Relaxed crystal structures

Ag2Zn2SiO5 (Cmcm), relaxed in r2SCAN:
{"group": "Cmcm", "cell": {"a": 20.068, "b": 5.602, "c": 5.51}, "sites": [["Ag", "8g", 0.244, 0.0944, 0.25], ["Zn", "8e", 0.3855, 0, 0], ["Si", "4c", 0, 0.8422, 0.25], ["O", "4a", 0, 0, 0], ["O", "8g", 0.0665, 0.6778, 0.25], ["O", "8g", 0.171, 0.3601, 0.25]]}

Ag2Zn2SiO5 (P21), relaxed in r2SCAN:
{"group": "P2_1", "cell": {"a": 8.787, "b": 5.347, "c": 5.757, "beta": 110.18}, "sites": [["Si", "2a", 0.8084, 0, 0.7275], ["Ag", "2a", -0.0027, -0.0066, 0.3508], ["Zn", "2a", 0.2108, 0.001, 0.9709], ["Ag", "2a", 0.4371, -0.0148, 0.5431], ["Zn", "2a", 0.607, 0.0119, 0.1138], ["O", "2a", 0.7687, 0.8675, -0.0391], ["O", "2a", 0.992, 0.9239, 0.7428], ["O", "2a", 0.68, 0.8993, 0.4637], ["O", "2a", 0.7955, 0.3024, 0.7448], ["O", "2a", 0.3983, 0.8732, 0.9125]]}

Ag2Zn2SiO5 (Pc), relaxed in r2SCAN:
{"group": "Pn", "cell": {"a": 6.836, "b": 27.824, "c": 5.339, "beta": 90.95}, "sites": [["Si", "2a", -0.0142, 0.0609, 0.0063], ["Ag", "2a", 0.4746, 0.0592, -0.0113], ["Zn", "2a", 0.7388, 0.0401, 0.5053], ["Ag", "2a", 0.2597, 0.0416, 0.5025], ["O", "2a", 0.961, 0.0587, 0.3089], ["O", "2a", 0.5354, 0.0863, 0.4138], ["O", "2a", 0.787, 0.0417, 0.8654], ["O", "2a", 0.1691, 0.0264, 0.9255], ["Si", "2a", 0.489, 0.1411, 0.505], ["Ag", "2a", -0.0245, 0.1427, 0.4887], ["Zn", "2a", 0.2408, 0.1603, 0.0049], ["Ag", "2a", 0.7599, 0.1651, -0.0025], ["O", "2a", 0.4646, 0.1429, 0.808], ["O", "2a", 0.0298, 0.1161, 0.9174], ["O", "2a", 0.2888, 0.1596, 0.3651], ["O", "2a", 0.6709, 0.1761, 0.4251], ["Si", "2a", 0, 0.2639, 0], ["Ag", "2a", 0.4871, 0.26, -0.0338], ["Zn", "2a", 0.7302, 0.2438, 0.489], ["Ag", "2a", 0.2509, 0.2423, 0.5056], ["O", "2a", 0.9579, 0.2603, 0.2984], ["O", "2a", 0.5173, 0.2874, 0.3928], ["O", "2a", 0.8037, 0.2481, 0.8427], ["O", "2a", 0.1789, 0.2274, 0.9297], ["Si", "2a", 0.5032, 0.3426, 0.4955], ["Ag", "2a", 0.0033, 0.3398, 0.4932], ["Zn", "2a", 0.2705, 0.3679, -0.0069], ["Ag", "2a", 0.7983, 0.3667, -0.0222], ["O", "2a", 0.4827, 0.3427, 0.7981], ["O", "2a", 0.065, 0.3189, 0.9294], ["O", "2a", 0.3093, 0.3698, 0.3658], ["O", "2a", 0.6993, 0.3714, 0.4123], ["Zn", "2a", 0.7378, 0.4394, 0.5073], ["Zn", "2a", 0.2492, 0.4383, 0.5037], ["Zn", "2a", -0.0085, 0.4644, 0.0049], ["Zn", "2a", 0.4909, 0.468, 0.0049], ["O", "2a", 0.7357, 0.4443, 0.8729], ["O", "2a", 0.2415, 0.4353, 0.8794], ["O", "2a", -0.0069, 0.4627, 0.3803], ["O", "2a", 0.4906, 0.4684, 0.3773]]}

Ag2Zn2SiO5 (P63), relaxed in r2SCAN:
{"group": "P6_3", "cell": {"a": 13.236, "c": 5.202}, "sites": [["Zn", "6c", 0.1616, 0.0806, 0.0075], ["Zn", "6c", 0.3241, 0.1671, 0.5], ["Si", "6c", 0.4011, 0.0919, -0.0067], ["Ag", "6c", 0.362, 0.9106, 0.5067], ["Ag", "6c", 0.5984, 0.1863, 0.4664], ["O", "6c", 0.1607, 0.0787, 0.3843], ["O", "6c", 0.3236, 0.1492, 0.8773], ["O", "6c", 0.3303, 0.9521, 0.9235], ["O", "6c", 0.5297, 0.1601, 0.8694], ["O", "6c", 0.406, 0.1058, 0.3069]]}

Ag2Zn2SiO5 (P1), relaxed in r2SCAN:
{"group": "P1", "cell": {"a": 6.498, "b": 8.753, "c": 5.116, "alpha": 72.16, "beta": 92.03, "gamma": 86.37}, "sites": [["Si", "1a", 0.972, 0.217, 0.892], ["Si", "1a", 0.5145, 0.8214, 0.6022], ["Zn", "1a", 0.2436, 0.1356, 0.4452], ["Zn", "1a", 0.7383, 0.132, 0.4335], ["Zn", "1a", 0.249, 0.9026, 0.0496], ["Zn", "1a", 0.7632, 0.8957, 0.0724], ["O", "1a", 0.9808, 0.1993, 0.2212], ["O", "1a", 0.1871, 0.1326, 0.823], ["O", "1a", 0.7823, 0.1184, 0.8254], ["O", "1a", 0.4769, 0.2585, 0.3168], ["O", "1a", 0.9286, 0.4036, 0.701], ["O", "1a", 0.5092, 0.8465, 0.9067], ["O", "1a", 0.3018, 0.911, 0.4279], ["O", "1a", 0.7111, 0.9079, 0.4414], ["O", "1a", 0.0169, 0.7745, 0.0512], ["O", "1a", 0.5502, 0.6308, 0.646], ["Ag", "1a", 0.5416, 0.4444, 0.4758], ["Ag", "1a", 0.3589, 0.465, 0.9565], ["Ag", "1a", 0.1264, 0.5488, 0.385], ["Ag", "1a", 0.95, 0.6039, 0.8517]]}

Ag2Zn2SiO5 (P21/c), relaxed in r2SCAN:
{"group": "P2_1/c", "cell": {"a": 8.796, "b": 5.362, "c": 11.647, "beta": 110.68}, "sites": [["Zn", "4e", 0.1084, 0.3174, 0.3081], ["Zn", "4e", 0.7064, 0.2964, 0.2344], ["Si", "4e", 0.3076, 0.2882, 0.1188], ["Ag", "4e", 0.9321, 0.2617, 0.0252], ["Ag", "4e", 0.4917, 0.7495, 0.06], ["O", "4e", 0.8989, 0.1795, 0.211], ["O", "4e", 0.2708, 0.164, 0.237], ["O", "4e", 0.302, 0.5918, 0.1278], ["O", "4e", 0.4877, 0.1979, 0.1242], ["O", "4e", 0.1725, 0.1999, 0.9889]]}

Ag2Zn2SiO5 (P21/c), relaxed in r2SCAN:
{"group": "P2_1/c", "cell": {"a": 15.468, "b": 6.11, "c": 6.161, "beta": 97.04}, "sites": [["Ag", "2a", 0, 0, 0], ["Ag", "2c", 0, 0, 0.5], ["Ag", "4e", 0.4991, 0.2363, -0.0086], ["Zn", "4e", 0.1679, 0.2498, 0.3016], ["Zn", "4e", 0.3139, 0.5125, 0.0973], ["Si", "4e", 0.3151, 0.0094, 0.0967], ["O", "4e", 0.0929, 0.2545, 0.0286], ["O", "4e", 0.2535, 0.0111, 0.2954], ["O", "4e", 0.253, 1.0107, 0.8604], ["O", "4e", 0.377, 0.2288, 0.1181], ["O", "4e", 0.3755, 0.7891, 0.1179]]}

Zn2SiO4 (Pnma), no spin, relaxed in r2SCAN:
{"group": "Pnma", "cell": {"a": 10.277, "b": 6.657, "c": 5.065}, "sites": [["Si", "4c", 0.4079, 0.25, 0.3233], ["Zn", "8d", 0.344, -0.0004, 0.8246], ["O", "4c", 0.3877, 0.25, 0.6432], ["O", "4c", 0.5606, 0.25, 0.2384], ["O", "8d", 0.3371, 0.0497, 0.205]]}

Ag2Zn2SiO5 (P-1), relaxed in r2SCAN:
{"group": "P-1", "cell": {"a": 33.276, "b": 6.567, "c": 5.057, "alpha": 90.38, "beta": 94.18, "gamma": 86.4}, "sites": [["Si", "2i", 0.0289, 0.7409, 0.6874], ["Si", "2i", 0.1274, 0.2102, 0.2341], ["Si", "2i", 0.1855, 0.692, 0.9146], ["Si", "2i", 0.2855, 0.159, 0.459], ["Zn", "2i", 0.049, -0.015, 0.1957], ["Zn", "2i", 0.0486, 0.4825, 0.1931], ["Zn", "2i", 0.1079, -0.0375, 0.722], ["Zn", "2i", 0.1074, 0.4662, 0.7233], ["Zn", "2i", 0.2045, -0.0612, 0.4281], ["Zn", "2i", 0.2054, 0.4343, 0.4254], ["Zn", "2i", 0.2636, -0.0811, 0.9512], ["Zn", "2i", 0.2657, 0.4243, 0.9515], ["O", "2i", 0.0343, 0.739, 0.3694], ["O", "2i", 0.1219, 0.2109, 0.911], ["O", "2i", 0.191, 0.69, 0.238], ["O", "2i", 0.2795, 0.1643, 0.7788], ["O", "2i", 0.0183, 0.2432, 0.2448], ["O", "2i", 0.1383, 0.7041, 0.8026], ["O", "2i", 0.1746, 0.1971, 0.3464], ["O", "2i", 0.2945, 0.6649, 0.8919], ["O", "2i", 0.3314, 0.138, 0.3907], ["O", "2i", 0.051, 0.531, 0.8138], ["O", "2i", 0.0516, 0.9354, 0.8156], ["O", "2i", 0.1054, 0.0141, 0.3404], ["O", "2i", 0.1047, 0.4192, 0.3405], ["O", "2i", 0.2087, 0.4843, 0.8075], ["O", "2i", 0.2068, 0.8907, 0.8099], ["O", "2i", 0.2607, -0.0341, 0.3358], ["O", "2i", 0.2622, 0.3722, 0.3351], ["O", "2i", 0.405, 0.8009, 0.2722], ["O", "2i", 0.3992, 0.3167, 0.7872], ["O", "2i", 0.4946, 0.7531, 0.7444], ["Ag", "2i", 0.3529, 0.7262, 0.0478], ["Ag", "2i", 0.362, 0.2591, 0.0911], ["Ag", "2i", 0.406, 0.0452, 0.5542], ["Ag", "2i", 0.4023, 0.5611, 0.5358], ["Ag", "2i", 0.4499, 0.7774, 1.0101], ["Ag", "2i", 0.4527, 0.2825, 1.016], ["Ag", "2i", 0.3155, 0.6292, 0.4799], ["Ag", "1f", 0.5, 0, 0.5], ["Ag", "1h", 0.5, 0.5, 0.5]]}

Ag2Zn2SiO5 (P-1), relaxed in r2SCAN:
{"group": "P-1", "cell": {"a": 33.639, "b": 6.605, "c": 5.041, "alpha": 89.69, "beta": 87.53, "gamma": 86.86}, "sites": [["Si", "2i", 0.0284, 0.7419, 0.6654], ["Si", "2i", 0.1256, 0.2139, 0.1376], ["Si", "2i", 0.1825, 0.7014, 0.7738], ["Si", "2i", 0.2804, 0.1716, 0.251], ["Zn", "2i", 0.0476, -0.011, 0.1574], ["Zn", "2i", 0.0485, 0.4857, 0.1595], ["Zn", "2i", 0.1056, -0.0282, 0.6422], ["Zn", "2i", 0.1065, 0.4747, 0.6416], ["Zn", "2i", 0.2035, -0.0556, 0.2691], ["Zn", "2i", 0.2009, 0.441, 0.269], ["Zn", "2i", 0.2621, -0.0841, 0.7579], ["Zn", "2i", 0.2585, 0.4287, 0.7452], ["O", "2i", 0.034, 0.7404, 0.3423], ["O", "2i", 0.1201, 0.2178, 0.8177], ["O", "2i", 0.1883, 0.6987, 0.0936], ["O", "2i", 0.2745, 0.1703, 0.5758], ["O", "2i", 0.0182, 0.2466, 0.2316], ["O", "2i", 0.1359, 0.7165, 0.6986], ["O", "2i", 0.1722, 0.1978, 0.2137], ["O", "2i", 0.2914, 0.6613, 0.6931], ["O", "2i", 0.3273, 0.1803, 0.1622], ["O", "2i", 0.0509, 0.5353, 0.7766], ["O", "2i", 0.05, 0.9386, 0.775], ["O", "2i", 0.1031, 0.0198, 0.2604], ["O", "2i", 0.1042, 0.4227, 0.261], ["O", "2i", 0.2031, 0.4905, 0.6505], ["O", "2i", 0.2058, 0.893, 0.6505], ["O", "2i", 0.2596, -0.0273, 0.1404], ["O", "2i", 0.2561, 0.3744, 0.1362], ["O", "2i", 0.398, 0.7588, 0.271], ["O", "2i", 0.4083, 0.2625, 0.7651], ["O", "2i", 0.4938, 0.7526, 0.7577], ["Ag", "2i", 0.3447, 0.7032, 0.4795], ["Ag", "2i", 0.3661, 0.2412, 0.4694], ["Ag", "2i", 0.4052, 0.0056, 0.0108], ["Ag", "2i", 0.4105, 0.5095, 0.0206], ["Ag", "2i", 0.4447, 0.7572, 0.5231], ["Ag", "2i", 0.4577, 0.2554, 0.5082], ["Ag", "2i", 0.3301, 0.5051, 0.9945], ["Ag", "1d", 0.5, 0, 0], ["Ag", "1e", 0.5, 0.5, 0]]}

Ag2ZnSiO4 (Pc), no spin, relaxed in r2SCAN:
{"group": "Pn", "cell": {"a": 6.963, "b": 5.453, "c": 5.468, "beta": 90.98}, "sites": [["Si", "2a", 0.495, 0.1883, 0.505], ["Ag", "2a", 1.0039, 0.2013, 0.4996], ["Zn", "2a", 0.2468, 0.3089, 0.0036], ["Ag", "2a", 0.7385, 0.3007, 0.015], ["O", "2a", 0.4574, 0.2108, 0.7979], ["O", "2a", 0.0277, 0.0989, 0.929], ["O", "2a", 0.3081, 0.2931, 0.3527], ["O", "2a", 0.6878, 0.3459, 0.4375]]}

Ag2Zn2SiO5 (P1), relaxed in r2SCAN:
{"group": "P1", "cell": {"a": 34.291, "b": 5.493, "c": 5.409, "alpha": 90.18, "beta": 90.92, "gamma": 89.67}, "sites": [["Si", "1a", 0.999, 0.812, 0.005], ["Ag", "1a", 0.0081, 0.2038, 0.4917], ["O", "1a", 0.9947, 0.7981, 0.3022], ["O", "1a", 0.0016, 0.103, 0.926], ["Zn", "1a", 0.05, 0.3105, -0.0304], ["Ag", "1a", 0.0536, 0.6974, 0.4943], ["O", "1a", 0.0665, 0.2946, 0.3138], ["O", "1a", 0.0375, 0.6598, 0.9177], ["Si", "1a", 0.1035, 0.1873, 0.4751], ["Ag", "1a", 0.1032, 0.7977, -0.0296], ["O", "1a", 0.0932, 0.2099, 0.7691], ["O", "1a", 0.1105, 0.9013, 0.4012], ["Zn", "1a", 0.1548, 0.6863, 0.4786], ["Ag", "1a", 0.1525, 0.2935, -0.0164], ["O", "1a", 0.1649, 0.7034, 0.8336], ["O", "1a", 0.1428, 0.3427, 0.4164], ["Si", "1a", 0.204, 0.8029, -0.0208], ["Ag", "1a", 0.2073, 0.1945, 0.4695], ["O", "1a", 0.1977, 0.7813, 0.2765], ["O", "1a", 0.2109, 0.0876, 0.9027], ["Zn", "1a", 0.2556, 0.2993, -0.031], ["Ag", "1a", 0.2573, 0.7015, 0.4808], ["O", "1a", 0.268, 0.2913, 0.3216], ["O", "1a", 0.2421, 0.6404, 0.9011], ["Si", "1a", 0.3067, 0.1878, 0.4699], ["Ag", "1a", 0.3063, 0.7875, -0.0425], ["O", "1a", 0.2991, 0.2046, 0.7668], ["O", "1a", 0.3139, 0.9045, 0.3868], ["Zn", "1a", 0.358, 0.6894, 0.4655], ["Ag", "1a", 0.3581, 0.2927, -0.0251], ["O", "1a", 0.3685, 0.7035, 0.8201], ["O", "1a", 0.3451, 0.3478, 0.4005], ["Si", "1a", 0.4076, 0.801, -0.0343], ["Ag", "1a", 0.41, 0.1997, 0.4534], ["O", "1a", 0.4011, 0.7844, 0.2634], ["O", "1a", 0.4153, 0.0835, 0.8846], ["Zn", "1a", 0.4598, 0.2948, -0.042], ["Ag", "1a", 0.4603, 0.6952, 0.4685], ["O", "1a", 0.4719, 0.2859, 0.3106], ["O", "1a", 0.4454, 0.6345, 0.8901], ["Si", "1a", 0.5106, 0.1815, 0.4588], ["Ag", "1a", 0.509, 0.7841, -0.0524], ["O", "1a", 0.5031, 0.2012, 0.7554], ["O", "1a", 0.5173, 0.8972, 0.3772], ["Zn", "1a", 0.5612, 0.6809, 0.4548], ["Ag", "1a", 0.5621, 0.2828, -0.035], ["O", "1a", 0.5706, 0.6963, 0.8109], ["O", "1a", 0.5494, 0.3383, 0.389], ["Si", "1a", 0.6102, 0.7899, -0.0467], ["Ag", "1a", 0.6156, 0.19, 0.4375], ["O", "1a", 0.6045, 0.7776, 0.2525], ["O", "1a", 0.6187, 0.0707, 0.8694], ["Zn", "1a", 0.6636, 0.2795, -0.0603], ["Ag", "1a", 0.664, 0.6812, 0.4522], ["O", "1a", 0.6787, 0.2803, 0.2877], ["O", "1a", 0.6468, 0.6166, 0.8739], ["Si", "1a", 0.7153, 0.1594, 0.4422], ["Ag", "1a", 0.7101, 0.7453, -0.0773], ["O", "1a", 0.7055, 0.1737, 0.7343], ["O", "1a", 0.7217, 0.8786, 0.3515], ["Zn", "1a", 0.7644, 0.6667, 0.4633], ["Ag", "1a", 0.7619, 0.2751, -0.0395], ["O", "1a", 0.77, 0.6672, 0.8144], ["O", "1a", 0.7569, 0.3079, 0.3937], ["Zn", "1a", 0.8131, 0.8207, -0.035], ["Zn", "1a", 0.81, 0.1543, 0.4658], ["O", "1a", 0.812, 0.8202, 0.3288], ["O", "1a", 0.8212, 0.1367, 0.8161], ["Zn", "1a", 0.8595, 0.3286, -0.0206], ["Zn", "1a", 0.8574, 0.6628, 0.4813], ["O", "1a", 0.857, 0.3284, 0.3431], ["O", "1a", 0.864, 0.6562, 0.8444], ["Zn", "1a", 0.9048, 0.8415, -0.0033], ["Zn", "1a", 0.9033, 0.1705, 0.4918], ["O", "1a", 0.9051, 0.8344, 0.3595], ["O", "1a", 0.91, 0.1661, 0.8562], ["Zn", "1a", 0.9537, 0.3229, 0.0106], ["Zn", "1a", 0.951, 0.669, 0.4915], ["O", "1a", 0.9491, 0.34, 0.3646], ["O", "1a", 0.9601, 0.6796, 0.8709]]}

Ag2Zn2SiO5 (Ibam), relaxed in r2SCAN:
{"group": "Ibam", "cell": {"a": 7.681, "b": 22.665, "c": 6.036}, "sites": [["Ag", "8g", 0, 0.0613, 0.25], ["Ag", "8j", 0.1742, 0.4744, 0], ["Zn", "8g", 0, 0.2217, 0.25], ["Zn", "8j", 0.1935, 0.6327, 0], ["Si", "8j", 0.1731, 0.3297, 0], ["O", "8j", 0.0368, 0.2737, 0], ["O", "8j", 0.0532, 0.3884, 0], ["O", "8j", 0.1931, 0.0572, 0], ["O", "16k", 0.2081, 0.1728, 0.2748]]}
